Relaxed crystal structures

CaFeV(P2O7)2 (P1), relaxed in r2SCAN+U:
{"group": "P1", "cell": {"a": 4.835, "b": 7.156, "c": 7.981, "alpha": 89.87, "beta": 89.5, "gamma": 72.67}, "sites": [["Ca", "1a", -0.0031, -0.0028, 0.0043], ["Fe", "1a", 0.5705, 0.4806, 0.0793], ["V", "1a", 0.0146, 0.0104, 0.5669], ["P", "1a", 0.0145, 0.6218, 0.836], ["P", "1a", 0.1871, 0.2522, 0.2711], ["P", "1a", 0.4065, 0.2356, 0.763], ["P", "1a", 0.5747, 0.8566, 0.3352], ["O", "1a", 0.0691, 0.2383, 0.4427], ["O", "1a", 0.1821, 0.6465, 0.9945], ["O", "1a", 0.1963, 0.1112, 0.7712], ["O", "1a", 0.2243, 0.4569, 0.7224], ["O", "1a", 0.3692, 0.0272, 0.2138], ["O", "1a", 0.3845, 0.3785, 0.2614], ["O", "1a", 0.4031, 0.8477, 0.4924], ["O", "1a", 0.5446, 0.235, 0.9353], ["O", "1a", 0.6256, 0.1777, 0.6243], ["O", "1a", 0.638, 0.681, 0.2215], ["O", "1a", 0.7466, 0.5644, 0.8777], ["O", "1a", 0.8468, 0.9179, 0.3616], ["O", "1a", 0.9602, 0.2911, 0.1321], ["O", "1a", 0.9462, 0.8155, 0.7438]]}

SrBi3Fe3TiO12 (R3), relaxed in r2SCAN+U:
{"group": "R3", "cell": {"a": 5.583, "c": 27.643}, "sites": [["Sr", "3a", 0, 0, -0.0003], ["Bi", "3a", 0, 0, 0.2378], ["Bi", "3a", 0, 0, 0.4873], ["Bi", "3a", 0, 0, 0.7373], ["Fe", "3a", 0, 0, 0.1281], ["Fe", "3a", 0, 0, 0.3762], ["Fe", "3a", 0, 0, 0.8796], ["Ti", "3a", 0, 0, 0.6237], ["O", "9b", 0, 0.5632, 0.2592], ["O", "9b", 0.1088, 0.3507, 0.8448], ["O", "9b", 0.1145, 0.7676, 0.0932], ["O", "9b", 0.1272, 0.3556, 0.3441]]}

Ba3FeNb2O9 (C2/m), relaxed in r2SCAN+U:
{"group": "C2/m", "cell": {"a": 9.992, "b": 5.836, "c": 7.143, "beta": 88.89}, "sites": [["Ba", "2a", 0, 0, 0], ["Ba", "4i", 0.3341, 0, 0.665], ["Fe", "2c", 0, 0, 0.5], ["Nb", "4i", 0.3322, 0, 0.176], ["O", "2b", 0, 0.5, 0], ["O", "4e", 0.25, 0.25, 0], ["O", "4i", 0.1672, 0, 0.3238], ["O", "8j", 0.0898, 0.2612, 0.6779]]}
